Relaxed structures: Pm-3m CsCl(110) on Fm-3m Na2Te(110)

3 cells of CsCl(110) on 2 of Na2Te(110), with [1-11] along [001]; the film is strained by +1.9% and +1.9% in the plane and −1.2% along its normal. The learned potential PET-MAD placed the film on the substrate, for up to three pairs of terminations. DFT then relaxed up to 6 Å on each side of the interface, with the rest of the substrate held and the rest of the film rigid, and the same atoms of each slab alone.

The interface (21 Cl, 21 Cs, 32 Na and 16 Te atoms), relaxed in r2SCAN+rVV10:
90
Lattice="0 7.2235 0 -10.2155 0 0 0 0 51.84" pbc="T T F"
Na -10.206 1.986 6.83
Na -5.098 1.986 6.83
Te -7.651 3.611 6.768
Te -2.543 3.611 6.768
Na -10.206 5.235 6.834
Na -5.099 5.235 6.834
Te -5.109 0.002 9.208
Te -0.001 0.002 9.208
Na -7.66 1.823 9.275
Na -2.553 1.823 9.275
Na -7.663 5.4 9.272
Na -2.555 5.4 9.272
Na -5.108 1.806 11.816
Na 0 1.806 11.816
Te -7.662 3.612 11.816
Te -2.554 3.612 11.816
Na -5.108 5.418 11.816
Na 0 5.418 11.816
Te -5.108 0 14.37
Te 0 0 14.37
Na -7.662 1.806 14.37
Na -2.554 1.806 14.37
Na -7.662 5.418 14.37
Na -2.554 5.418 14.37
Na -5.108 1.806 16.924
Na 0 1.806 16.924
Te -7.662 3.612 16.924
Te -2.554 3.612 16.924
Na -5.108 5.418 16.924
Na 0 5.418 16.924
Te -5.108 0 19.478
Te 0 0 19.478
Na -7.662 1.806 19.478
Na -2.554 1.806 19.478
Na -7.662 5.418 19.478
Na -2.554 5.418 19.478
Na -0.007 1.795 22.023
Te -2.567 3.607 22.012
Na -0.114 5.361 21.991
Na -4.957 5.468 22.048
Na -5.117 1.843 22.052
Te -7.665 3.606 22.081
Na -7.611 6.193 23.562
Na -2.445 1.883 24.538
Te -0.032 7.165 24.485
Te -5.099 0.172 24.601
Na -2.609 5.392 24.715
Na -7.886 1.934 24.94
Cl -1.947 3.599 26.675
Cs -7.945 5.676 27.469
Cl -8.224 2.018 27.696
Cs -1.502 0.314 27.881
Cs -4.906 2.634 27.895
Cl -4.706 6.268 28.297
Cl -9.823 6.344 30.566
Cs -9.753 2.796 30.667
Cs -6.444 0.344 30.813
Cl -2.963 1.619 30.768
Cl -6.456 3.925 30.834
Cs -3.033 5.112 30.841
Cs -1.316 0.347 33.612
Cl -8.127 1.551 33.612
Cs -4.722 2.755 33.612
Cl -1.316 3.958 33.612
Cs -8.127 5.162 33.612
Cl -4.722 6.366 33.612
Cs -6.424 0.347 36.471
Cl -3.019 1.551 36.471
Cs -9.829 2.755 36.471
Cl -6.424 3.958 36.471
Cs -3.019 5.162 36.471
Cl -9.829 6.366 36.471
Cs -1.316 0.347 39.329
Cl -8.127 1.551 39.329
Cs -4.722 2.755 39.329
Cl -1.316 3.958 39.329
Cs -8.127 5.162 39.329
Cl -4.722 6.366 39.329
Cs -6.414 0.355 42.205
Cl -3.02 1.553 42.222
Cs -9.82 2.763 42.205
Cl -6.425 3.961 42.222
Cs -3.009 5.171 42.205
Cl -9.83 6.369 42.222
Cl -8.127 1.546 45.037
Cl -1.316 3.954 45.037
Cl -4.722 6.362 45.037
Cs -1.312 0.348 45.057
Cs -4.718 2.755 45.057
Cs -8.123 5.163 45.057

The strained slab of Pm-3m CsCl(110) alone (21 Cl and 21 Cs atoms), relaxed in r2SCAN+rVV10:
42
Lattice="0 7.2235 0 -10.2155 0 0 0 0 30.24" pbc="T T F"
Cs -1.325 0.337 6.536
Cl -8.136 1.54 6.55
Cs -4.73 2.745 6.536
Cl -1.326 3.948 6.55
Cs -8.135 5.153 6.536
Cl -4.731 6.356 6.55
Cs -6.433 0.337 9.396
Cl -3.028 1.541 9.385
Cs -9.838 2.745 9.396
Cl -6.434 3.948 9.385
Cs -3.028 5.153 9.396
Cl -9.839 6.356 9.385
Cs -1.325 0.337 12.259
Cl -8.136 1.541 12.259
Cs -4.731 2.745 12.259
Cl -1.325 3.949 12.259
Cs -8.136 5.153 12.259
Cl -4.731 6.357 12.259
Cs -6.433 0.337 15.117
Cl -3.028 1.541 15.117
Cs -9.838 2.745 15.117
Cl -6.433 3.949 15.117
Cs -3.028 5.153 15.117
Cl -9.838 6.357 15.117
Cs -1.325 0.337 17.976
Cl -8.136 1.541 17.976
Cs -4.731 2.745 17.976
Cl -1.325 3.949 17.976
Cs -8.136 5.153 17.976
Cl -4.731 6.357 17.976
Cs -6.423 0.346 20.852
Cl -3.029 1.543 20.869
Cs -9.829 2.753 20.852
Cl -6.434 3.951 20.869
Cs -3.018 5.161 20.852
Cl -9.839 6.359 20.869
Cs -1.321 0.338 23.704
Cl -8.136 1.537 23.684
Cs -4.727 2.746 23.704
Cl -1.325 3.945 23.684
Cs -8.132 5.154 23.704
Cl -4.731 6.352 23.684
